Relaxed structures: P63/mmc Ti2AlN(0001) on C2/c Pd5B2(201)

12 cells of Ti2AlN(0001) on 2 of Pd5B2(201), with [1-100] along [010]; the film is strained by +0.1% and −3.7% in the plane and +1.2% along its normal. The learned potential PET-MAD placed the film on the substrate, for up to three pairs of terminations. DFT then relaxed up to 6 Å on each side of the interface, with the rest of the substrate held and the rest of the film rigid, and the same atoms of each slab alone.

The interface (24 Al, 24 B, 24 N, 60 Pd and 48 Ti atoms), relaxed in r2SCAN+rVV10:
180
Lattice="4.9627 0 0 0 17.8656 0 0 0 38.4" pbc="T T F"
Pd 4.454 3.901 7.367
Pd 1.973 12.834 7.367
Pd 1.973 5.43 7.673
Pd 4.455 14.362 7.673
Pd 2.735 1.619 7.8
Pd 4.416 6.899 7.76
Pd 0.253 10.552 7.8
Pd 1.935 15.832 7.76
B 1.393 0.018 7.957
B 3.874 8.95 7.957
B 1.347 3.489 8.088
Pd 1.942 8.304 8.105
B 3.828 12.422 8.088
Pd 4.423 17.237 8.105
Pd 0.381 1.811 9.02
Pd 2.862 10.744 9.02
B 1.025 6.699 9.173
B 3.506 15.632 9.173
Pd 2.751 3.595 9.67
Pd 0.27 12.528 9.67
Pd 0.263 4.857 9.756
Pd 4.721 8.615 9.811
Pd 2.744 13.789 9.756
Pd 2.239 17.548 9.811
B 3.449 1.606 9.909
B 0.968 10.538 9.909
Pd 2.863 6.458 10.243
Pd 0.382 15.39 10.243
Pd 4.561 0.105 11.121
Pd 2.08 9.038 11.121
B 3.943 4.967 11.463
B 1.462 13.9 11.463
Pd 2.15 1.658 11.623
Pd 4.631 10.591 11.623
Pd 4.62 2.922 11.661
Pd 0.358 6.715 11.684
Pd 2.138 11.855 11.661
Pd 2.84 15.648 11.684
B 3.971 8.559 11.905
B 1.489 17.492 11.905
Pd 2.024 4.496 12.205
Pd 4.505 13.429 12.205
Pd 2.91 7.048 12.985
Pd 0.489 15.974 13.08
B 0.972 2.994 13.365
B 3.451 11.931 13.396
Pd 4.565 4.769 13.531
Pd 0.306 8.709 13.577
Pd 2.167 13.689 13.63
Pd 2.893 17.585 13.594
Pd 0.39 0.994 13.653
Pd 2.804 9.956 13.665
B 0.982 6.707 13.806
B 3.533 15.521 13.77
Pd 2.887 2.569 14.191
Pd 0.405 11.541 14.185
Pd 1.914 5.121 14.965
Pd 4.602 14.065 15.129
B 3.914 1.007 15.278
Pd 4.473 6.669 15.332
B 1.404 9.963 15.282
Pd 2.253 15.633 15.44
Pd 0.276 2.967 15.519
Pd 2.102 7.948 15.463
B 3.816 4.627 15.619
Pd 2.753 11.84 15.649
Pd 4.793 16.985 15.623
B 1.565 13.675 15.912
Pd 2.026 0.723 16.192
Pd 4.51 9.762 16.217
Pd 2.763 3.297 17.162
Pd 0.068 4.906 17.417
Pd 0.571 12.201 17.396
Pd 4.562 1.25 17.466
Pd 2.567 6.038 17.463
Pd 2.077 9.729 17.455
Pd 0.326 7.616 17.62
Pd 3.127 13.689 17.583
Pd 0.633 15.152 17.618
B 3.581 11.272 17.702
B 0.907 17.36 17.71
Pd 3.154 16.6 17.752
B 0.831 3.009 17.854
B 3.238 7.952 17.853
Ti 1.695 1.668 19.507
Ti 4.16 9.271 19.537
Ti 4.218 3.191 19.58
Ti 1.703 4.645 19.564
Ti 4.162 6.27 19.619
Ti 4.219 0.163 19.7
Ti 1.747 7.753 19.668
Ti 1.73 10.796 19.658
Ti 4.188 12.224 19.731
Ti 1.667 13.682 19.695
Ti 4.149 15.133 19.75
Ti 1.681 16.59 19.791
N 2.526 3.195 20.744
N 2.527 0.241 20.837
N 0.062 1.723 20.791
N 0.045 4.717 20.764
N 2.518 6.209 20.796
N 0.037 7.74 20.804
N 2.538 9.245 20.814
N 0.049 10.707 20.818
N 2.523 12.199 20.884
N 0.034 13.67 20.918
N 2.507 15.127 20.929
N 0.027 16.615 20.936
Ti 0.869 0.281 22.04
Ti 3.343 1.75 21.973
Ti 0.875 3.227 21.962
Ti 3.349 4.714 21.957
Ti 0.864 6.208 21.964
Ti 3.351 7.721 21.995
Ti 0.86 9.21 21.987
Ti 3.353 10.68 22.025
Ti 0.86 12.169 22.053
Ti 3.329 13.653 22.073
Ti 0.849 15.136 22.087
Ti 3.332 16.637 22.079
Al 4.139 0.262 24.271
Al 1.657 1.75 24.271
Al 4.139 3.239 24.271
Al 1.657 4.728 24.271
Al 4.139 6.217 24.271
Al 1.657 7.706 24.271
Al 4.139 9.194 24.271
Al 1.657 10.683 24.271
Al 4.139 12.172 24.271
Al 1.657 13.661 24.271
Al 4.139 15.15 24.271
Al 1.657 16.638 24.271
Ti 0.841 0.259 26.493
Ti 3.322 1.748 26.493
Ti 0.841 3.237 26.493
Ti 3.322 4.726 26.493
Ti 0.841 6.215 26.493
Ti 3.322 7.703 26.493
Ti 0.841 9.192 26.493
Ti 3.322 10.681 26.493
Ti 0.841 12.17 26.493
Ti 3.322 13.659 26.493
Ti 0.841 15.147 26.493
Ti 3.322 16.636 26.493
N 2.503 0.259 27.676
N 0.022 1.748 27.676
N 2.503 3.237 27.676
N 0.022 4.725 27.676
N 2.503 6.214 27.676
N 0.022 7.703 27.676
N 2.503 9.192 27.676
N 0.022 10.681 27.676
N 2.503 12.169 27.676
N 0.022 13.658 27.676
N 2.503 15.147 27.676
N 0.022 16.636 27.676
Ti 4.162 0.257 28.861
Ti 1.681 1.746 28.861
Ti 4.162 3.235 28.861
Ti 1.681 4.724 28.861
Ti 4.162 6.212 28.861
Ti 1.681 7.701 28.861
Ti 4.162 9.19 28.861
Ti 1.681 10.679 28.861
Ti 4.162 12.168 28.861
Ti 1.681 13.656 28.861
Ti 4.162 15.145 28.861
Ti 1.681 16.634 28.861
Al 0.868 0.256 31.105
Al 3.349 1.745 31.105
Al 0.868 3.233 31.105
Al 3.349 4.722 31.105
Al 0.868 6.211 31.105
Al 3.349 7.7 31.105
Al 0.868 9.188 31.105
Al 3.349 10.677 31.105
Al 0.868 12.166 31.105
Al 3.349 13.655 31.105
Al 0.868 15.144 31.105
Al 3.349 16.633 31.105

The strained slab of P63/mmc Ti2AlN(0001) alone (24 Al, 24 N and 48 Ti atoms), relaxed in r2SCAN+rVV10:
96
Lattice="4.9627 0 0 0 17.8656 0 0 0 25.6" pbc="T T F"
Ti 4.185 0.262 7.087
Ti 1.703 1.751 7.087
Ti 4.185 3.239 7.087
Ti 1.703 4.728 7.087
Ti 4.185 6.217 7.087
Ti 1.703 7.706 7.087
Ti 4.185 9.195 7.087
Ti 1.703 10.683 7.087
Ti 4.185 12.172 7.087
Ti 1.703 13.661 7.087
Ti 4.185 15.15 7.087
Ti 1.703 16.639 7.087
N 2.525 0.262 8.245
N 0.044 1.751 8.245
N 2.525 3.239 8.245
N 0.044 4.728 8.245
N 2.525 6.217 8.245
N 0.044 7.706 8.245
N 2.525 9.195 8.245
N 0.044 10.683 8.245
N 2.525 12.172 8.245
N 0.044 13.661 8.245
N 2.525 15.15 8.245
N 0.044 16.639 8.245
Ti 0.867 0.262 9.425
Ti 3.349 1.751 9.425
Ti 0.867 3.24 9.425
Ti 3.349 4.728 9.425
Ti 0.867 6.217 9.425
Ti 3.349 7.706 9.425
Ti 0.867 9.195 9.425
Ti 3.349 10.683 9.425
Ti 0.867 12.172 9.425
Ti 3.349 13.661 9.425
Ti 0.867 15.15 9.425
Ti 3.349 16.639 9.425
Al 4.149 0.263 11.681
Al 1.667 1.752 11.681
Al 4.149 3.24 11.681
Al 1.667 4.729 11.681
Al 4.149 6.218 11.681
Al 1.667 7.707 11.681
Al 4.149 9.196 11.681
Al 1.667 10.684 11.681
Al 4.149 12.173 11.681
Al 1.667 13.662 11.681
Al 4.149 15.151 11.681
Al 1.667 16.64 11.681
Ti 0.851 0.261 13.902
Ti 3.332 1.749 13.902
Ti 0.851 3.238 13.902
Ti 3.332 4.727 13.902
Ti 0.851 6.216 13.902
Ti 3.332 7.705 13.902
Ti 0.851 9.193 13.902
Ti 3.332 10.682 13.902
Ti 0.851 12.171 13.902
Ti 3.332 13.66 13.902
Ti 0.851 15.149 13.902
Ti 3.332 16.637 13.902
N 2.513 0.26 15.086
N 0.032 1.749 15.086
N 2.513 3.238 15.086
N 0.032 4.727 15.086
N 2.513 6.215 15.086
N 0.032 7.704 15.086
N 2.513 9.193 15.086
N 0.032 10.682 15.086
N 2.513 12.171 15.086
N 0.032 13.659 15.086
N 2.513 15.148 15.086
N 0.032 16.637 15.086
Ti 4.172 0.258 16.27
Ti 1.691 1.747 16.27
Ti 4.172 3.236 16.27
Ti 1.691 4.725 16.27
Ti 4.172 6.214 16.27
Ti 1.691 7.702 16.27
Ti 4.172 9.191 16.27
Ti 1.691 10.68 16.27
Ti 4.172 12.169 16.27
Ti 1.691 13.658 16.27
Ti 4.172 15.146 16.27
Ti 1.691 16.635 16.27
Al 0.878 0.257 18.514
Al 3.359 1.746 18.514
Al 0.878 3.235 18.514
Al 3.359 4.723 18.514
Al 0.878 6.212 18.514
Al 3.359 7.701 18.514
Al 0.878 9.19 18.514
Al 3.359 10.678 18.514
Al 0.878 12.167 18.514
Al 3.359 13.656 18.514
Al 0.878 15.145 18.514
Al 3.359 16.634 18.514

The interface (24 Al, 24 B, 24 N, 60 Pd and 48 Ti atoms), relaxed in r2SCAN+rVV10:
180
Lattice="4.9627 0 0 0 17.8656 0 0 0 38.4" pbc="T T F"
Pd 2.034 5.455 7.411
Pd 4.405 7.062 7.388
Pd 4.515 14.388 7.411
Pd 1.923 15.995 7.388
Pd 2.68 1.705 7.508
Pd 0.199 10.638 7.508
B 1.327 0.14 7.641
B 3.809 9.072 7.641
Pd 1.902 8.361 7.809
Pd 4.383 17.294 7.809
B 1.357 3.557 7.883
B 3.838 12.49 7.883
Pd 0.286 1.93 8.591
Pd 2.767 10.863 8.591
B 0.98 6.704 8.819
B 3.461 15.636 8.819
Pd 0.097 4.841 9.16
Pd 2.578 13.774 9.16
Pd 2.662 3.622 9.442
Pd 0.181 12.555 9.442
Pd 4.668 8.677 9.495
Pd 2.187 17.61 9.495
B 3.429 1.648 9.618
B 0.948 10.581 9.618
Pd 2.827 6.491 9.907
Pd 0.346 15.424 9.907
Pd 4.55 0.132 10.749
Pd 2.068 9.065 10.749
B 3.936 4.969 11.062
B 1.454 13.902 11.062
Pd 2.177 1.673 11.333
Pd 4.677 2.969 11.258
Pd 0.334 6.676 11.266
Pd 4.658 10.606 11.333
Pd 2.196 11.901 11.258
Pd 2.816 15.608 11.266
B 3.944 8.581 11.577
B 1.463 17.513 11.577
Pd 2.037 4.535 11.911
Pd 4.518 13.468 11.911
Pd 2.912 7.07 12.719
Pd 0.489 16.011 12.738
B 1.027 3.019 12.988
Pd 0.39 8.608 13.119
B 3.439 11.949 13.08
Pd 2.944 17.544 13.101
Pd 4.614 4.75 13.234
Pd 2.141 13.729 13.246
Pd 0.336 1.092 13.28
Pd 2.768 9.976 13.275
B 0.928 6.586 13.437
B 3.502 15.515 13.402
Pd 2.906 2.716 13.925
Pd 0.401 11.577 13.885
Pd 1.878 5.207 14.794
Pd 4.514 14.119 14.8
B 3.977 1.101 14.92
B 1.323 9.964 14.878
Pd 4.409 6.602 15.107
Pd 2.143 15.608 15.148
Pd 1.968 7.984 15.247
B 3.821 4.55 15.294
Pd 2.771 11.882 15.291
Pd 4.62 16.993 15.261
Pd 2.015 0.593 15.383
Pd 4.316 9.418 15.423
B 1.519 13.615 15.366
Pd 0.195 2.848 15.529
B 1.295 17.011 16.734
Pd 2.617 3.833 17.044
Pd 0.615 12.578 17.026
Pd 1.529 9.908 17.134
B 3.019 8.497 17.189
Pd 0.03 4.973 17.307
Pd 3.107 13.895 17.31
Pd 0.277 0.81 17.527
Pd 2.417 6.472 17.475
Pd 4.898 7.705 17.539
Pd 0.563 15.24 17.451
Pd 3.193 16.659 17.563
Pd 2.792 1.421 17.722
Pd 3.94 10.648 17.676
B 0.78 2.998 17.77
B 2.377 12.034 17.943
Ti 4.01 3.25 19.547
Ti 1.482 4.712 19.542
Ti 1.468 13.685 19.548
Ti 3.978 6.239 19.584
Ti 1.489 7.771 19.602
Ti 3.927 12.276 19.649
Ti 3.929 15.202 19.619
Ti 1.427 16.711 19.613
Ti 3.92 0.298 19.717
Ti 1.435 1.824 19.726
Ti 3.962 9.221 19.664
Ti 1.478 10.778 19.652
N 3.147 4.757 20.741
N 0.681 6.257 20.747
N 3.147 7.736 20.791
N 0.656 9.243 20.801
N 3.129 10.747 20.826
N 0.648 12.235 20.804
N 3.104 13.725 20.816
N 0.636 15.201 20.791
N 3.094 16.678 20.848
N 0.637 0.306 20.862
N 3.133 1.807 20.86
N 0.648 3.305 20.852
Ti 2.319 6.251 21.944
Ti 2.295 0.309 22.022
Ti 4.784 1.81 22.022
Ti 2.33 3.313 21.982
Ti 4.796 4.785 21.958
Ti 4.806 7.741 21.971
Ti 2.311 9.237 21.995
Ti 4.79 10.734 21.99
Ti 2.298 12.234 22
Ti 4.787 13.723 21.98
Ti 2.286 15.198 21.978
Ti 4.777 16.677 21.998
Al 3.992 0.313 24.242
Al 1.511 1.802 24.242
Al 3.992 3.291 24.242
Al 1.511 4.78 24.242
Al 3.992 6.268 24.242
Al 1.511 7.757 24.242
Al 3.992 9.246 24.242
Al 1.511 10.735 24.242
Al 3.992 12.223 24.242
Al 1.511 13.712 24.242
Al 3.992 15.201 24.242
Al 1.511 16.69 24.242
Ti 2.327 0.311 26.464
Ti 4.809 1.8 26.464
Ti 2.327 3.288 26.464
Ti 4.809 4.777 26.464
Ti 2.327 6.266 26.464
Ti 4.809 7.755 26.464
Ti 2.327 9.244 26.464
Ti 4.809 10.732 26.464
Ti 2.327 12.221 26.464
Ti 4.809 13.71 26.464
Ti 2.327 15.199 26.464
Ti 4.809 16.688 26.464
N 0.665 0.31 27.647
N 3.147 1.799 27.647
N 0.665 3.288 27.647
N 3.147 4.777 27.647
N 0.665 6.266 27.647
N 3.147 7.755 27.647
N 0.665 9.243 27.647
N 3.147 10.732 27.647
N 0.665 12.221 27.647
N 3.147 13.71 27.647
N 0.665 15.198 27.647
N 3.147 16.687 27.647
Ti 3.969 0.309 28.831
Ti 1.487 1.798 28.831
Ti 3.969 3.286 28.831
Ti 1.487 4.775 28.831
Ti 3.969 6.264 28.831
Ti 1.487 7.753 28.831
Ti 3.969 9.242 28.831
Ti 1.487 10.73 28.831
Ti 3.969 12.219 28.831
Ti 1.487 13.708 28.831
Ti 3.969 15.197 28.831
Ti 1.487 16.686 28.831
Al 2.301 0.307 31.075
Al 4.782 1.796 31.075
Al 2.301 3.285 31.075
Al 4.782 4.774 31.075
Al 2.301 6.262 31.075
Al 4.782 7.751 31.075
Al 2.301 9.24 31.075
Al 4.782 10.729 31.075
Al 2.301 12.218 31.075
Al 4.782 13.706 31.075
Al 2.301 15.195 31.075
Al 4.782 16.684 31.075

The interface (24 Al, 24 B, 24 N, 60 Pd and 48 Ti atoms), relaxed in r2SCAN+rVV10:
180
Lattice="4.9627 0 0 0 17.8656 0 0 0 38.4" pbc="T T F"
Pd 0.636 1.421 7.093
Pd 3.118 10.354 7.093
Pd 4.557 3.898 7.832
Pd 2.076 12.831 7.832
Pd 2.058 5.337 8.124
Pd 4.539 14.269 8.124
Pd 4.542 6.84 8.154
B 4.083 8.913 8.19
Pd 2.061 15.773 8.154
B 1.602 17.846 8.19
Pd 3.016 1.601 8.346
B 1.505 3.303 8.334
Pd 0.534 10.534 8.346
B 3.986 12.235 8.334
Pd 2.119 8.251 8.657
Pd 4.6 17.184 8.657
B 1.092 6.657 9.598
B 3.573 15.59 9.598
Pd 0.543 1.929 9.735
Pd 3.025 10.862 9.735
Pd 2.808 3.604 10.145
Pd 0.327 12.537 10.145
Pd 4.739 8.575 10.205
Pd 2.258 17.508 10.205
Pd 0.317 4.856 10.252
Pd 2.798 13.789 10.252
B 3.532 1.618 10.452
B 1.051 10.55 10.452
Pd 2.889 6.439 10.736
Pd 0.408 15.372 10.736
Pd 4.544 0.064 11.624
Pd 2.063 8.997 11.624
B 3.958 4.949 11.928
B 1.477 13.882 11.928
Pd 2.141 1.623 12.087
Pd 4.622 10.555 12.087
Pd 4.604 2.917 12.178
Pd 0.362 6.723 12.177
Pd 2.123 11.85 12.178
Pd 2.843 15.656 12.177
B 3.998 8.521 12.324
B 1.517 17.453 12.324
Pd 2.022 4.487 12.676
Pd 4.504 13.42 12.676
Pd 2.923 7.027 13.447
Pd 0.496 15.971 13.562
B 1.046 2.934 13.794
B 3.501 11.875 13.832
Pd 4.584 4.864 14.038
Pd 0.362 0.964 14.142
Pd 0.269 8.68 14.082
Pd 2.788 9.898 14.086
Pd 2.191 13.694 14.141
Pd 2.855 17.579 14.153
B 0.971 6.69 14.303
B 3.516 15.522 14.254
Pd 2.932 2.503 14.706
Pd 0.429 11.479 14.69
Pd 1.991 5.099 15.384
Pd 4.638 14.026 15.499
B 1.379 9.87 15.719
B 3.9 0.956 15.789
Pd 0.376 3.033 15.899
Pd 2.16 7.899 15.869
Pd 4.593 6.754 16.005
Pd 2.843 11.713 16.048
Pd 2.388 15.615 16.046
B 3.872 4.635 16.075
Pd 4.815 16.917 16.104
B 1.617 13.557 16.278
Pd 4.521 9.49 16.842
Pd 2.959 3.115 17.527
Pd 2.557 0.133 17.597
Pd 0.094 1.206 17.741
Pd 0.613 12.027 17.686
Pd 0.116 4.931 17.842
Pd 2.575 6.03 17.813
Pd 2.035 9.605 17.838
Pd 3.2 13.564 17.908
Pd 0.689 14.853 17.927
B 3.487 7.896 18.007
B 0.639 16.972 18.027
B 3.599 11.149 18.107
B 1.023 3.116 18.228
Ti 4.285 9.339 19.745
Ti 1.872 7.791 19.845
Ti 4.272 0.239 19.914
Ti 1.826 1.795 19.912
Ti 4.344 3.252 19.9
Ti 1.827 4.713 19.913
Ti 4.292 6.332 19.877
Ti 1.854 10.849 19.965
Ti 4.298 12.276 20.015
Ti 1.793 13.74 20.006
Ti 4.27 15.242 19.964
Ti 1.79 16.676 19.965
N 0.173 7.808 20.994
N 2.664 9.283 21.049
N 2.631 0.312 21.118
N 0.162 1.784 21.094
N 2.655 3.276 21.095
N 0.168 4.786 21.081
N 2.652 6.29 21.065
N 0.164 10.762 21.094
N 2.644 12.261 21.178
N 0.136 13.762 21.179
N 2.615 15.215 21.154
N 0.147 16.701 21.174
Ti 0.993 6.295 22.231
Ti 3.489 7.792 22.233
Ti 0.986 9.257 22.227
Ti 0.972 0.335 22.294
Ti 3.464 1.809 22.278
Ti 0.987 3.3 22.286
Ti 3.473 4.796 22.256
Ti 3.473 10.734 22.295
Ti 0.971 12.241 22.333
Ti 3.445 13.741 22.332
Ti 0.964 15.229 22.326
Ti 3.443 16.71 22.315
Al 4.257 0.332 24.539
Al 1.776 1.821 24.539
Al 4.257 3.309 24.539
Al 1.776 4.798 24.539
Al 4.257 6.287 24.539
Al 1.776 7.776 24.539
Al 4.257 9.265 24.539
Al 1.776 10.754 24.539
Al 4.257 12.242 24.539
Al 1.776 13.731 24.539
Al 4.257 15.22 24.539
Al 1.776 16.709 24.539
Ti 0.96 0.33 26.76
Ti 3.441 1.818 26.76
Ti 0.96 3.307 26.76
Ti 3.441 4.796 26.76
Ti 0.96 6.285 26.76
Ti 3.441 7.774 26.76
Ti 0.96 9.262 26.76
Ti 3.441 10.751 26.76
Ti 0.96 12.24 26.76
Ti 3.441 13.729 26.76
Ti 0.96 15.218 26.76
Ti 3.441 16.706 26.76
N 2.622 0.329 27.944
N 0.14 1.818 27.944
N 2.622 3.307 27.944
N 0.14 4.796 27.944
N 2.622 6.285 27.944
N 0.14 7.773 27.944
N 2.622 9.262 27.944
N 0.14 10.751 27.944
N 2.622 12.24 27.944
N 0.14 13.728 27.944
N 2.622 15.217 27.944
N 0.14 16.706 27.944
Ti 4.281 0.328 29.128
Ti 1.799 1.816 29.128
Ti 4.281 3.305 29.128
Ti 1.799 4.794 29.128
Ti 4.281 6.283 29.128
Ti 1.799 7.772 29.128
Ti 4.281 9.26 29.128
Ti 1.799 10.749 29.128
Ti 4.281 12.238 29.128
Ti 1.799 13.727 29.128
Ti 4.281 15.216 29.128
Ti 1.799 16.704 29.128
Al 0.986 0.326 31.372
Al 3.467 1.815 31.372
Al 0.986 3.304 31.372
Al 3.467 4.792 31.372
Al 0.986 6.281 31.372
Al 3.467 7.77 31.372
Al 0.986 9.259 31.372
Al 3.467 10.748 31.372
Al 0.986 12.236 31.372
Al 3.467 13.725 31.372
Al 0.986 15.214 31.372
Al 3.467 16.703 31.372
